Relaxed crystal structures

BaSmCuFeO5 (P4mm), relaxed in r2SCAN:
{"group": "P4mm", "cell": {"a": 3.892, "c": 7.756}, "sites": [["Ba", "1a", 0, 0, 0], ["Sm", "1a", 0, 0, 0.4735], ["Cu", "1b", 0.5, 0.5, 0.2576], ["Fe", "1b", 0.5, 0.5, 0.722], ["O", "1b", 0.5, 0.5, 0.9589], ["O", "2c", 0.5, 0, 0.281], ["O", "2c", 0.5, 0, 0.6611]]}

Sm2CuCoO6 (R-3), relaxed in r2SCAN:
{"group": "R-3", "cell": {"a": 5.437, "c": 12.674}, "sites": [["Sm", "6c", 0, 0, 0.2484], ["Co", "3a", 0, 0, 0], ["Cu", "3b", 0, 0, 0.5], ["O", "18f", 0.5814, 0.0093, 0.2505]]}

CaSmCuNiO6 (R3), relaxed in r2SCAN:
{"group": "R3", "cell": {"a": 5.38, "c": 12.594}, "sites": [["Sm", "3a", 0, 0, 0.25], ["Ca", "3a", 0, 0, 0.7518], ["Ni", "3a", 0, 0, 0.0006], ["Cu", "3a", 0, 0, 0.501], ["O", "9b", 0.5746, 0.0078, 0.2516], ["O", "9b", 0.4255, 0.9921, 0.75]]}

CaSmCuCoO6 (R3), relaxed in r2SCAN:
{"group": "R3", "cell": {"a": 5.387, "c": 12.642}, "sites": [["Sm", "3a", 0, 0, 0.25], ["Ca", "3a", 0, 0, 0.7537], ["Co", "3a", 0, 0, 0.0017], ["Cu", "3a", 0, 0, 0.5019], ["O", "9b", 0.5788, 0.012, 0.252], ["O", "9b", 0.421, 0.9871, 0.7518]]}

SmCuO3 (R-3c), relaxed in r2SCAN:
{"group": "R-3c", "cell": {"a": 5.455, "c": 12.748}, "sites": [["Sm", "6a", 0, 0, 0.25], ["Cu", "6b", 0, 0, 0], ["O", "18e", 0.5745, 0, 0.25]]}

CaSmCuCoO6 (Cm), relaxed in r2SCAN:
{"group": "Im", "cell": {"a": 5.372, "b": 5.228, "c": 7.561, "beta": 88.81}, "sites": [["Sm", "2a", 0.505, 0, 0.25], ["Ca", "2a", 0.489, 0, 0.7465], ["Co", "2a", -0.0032, 0, -0.0019], ["Cu", "2a", -0.0036, 0, 0.4984], ["O", "2a", 0.0803, 0, 0.2438], ["O", "2a", 0.9137, 0, 0.7532], ["O", "4b", 0.2357, 0.2463, 0.9507], ["O", "4b", 0.7559, 0.2455, 0.0462]]}

CaSmCuCoO6 (Cm), relaxed in r2SCAN:
{"group": "Cm", "cell": {"a": 9.559, "b": 3.06, "c": 7.237, "beta": 89.14}, "sites": [["Sm", "2a", 0.25, 0, 0.25], ["Ca", "2a", 0.7491, 0, 0.7439], ["Co", "2a", 0, 0, -0.0079], ["Cu", "2a", -0.001, 0, 0.5023], ["O", "2a", 0.936, 0, 0.2362], ["O", "2a", 0.0638, 0, 0.7595], ["O", "2a", 0.626, 0, 0.043], ["O", "2a", 0.3761, 0, 0.9518], ["O", "2a", 0.6353, 0, 0.4497], ["O", "2a", 0.3674, 0, 0.5425]]}
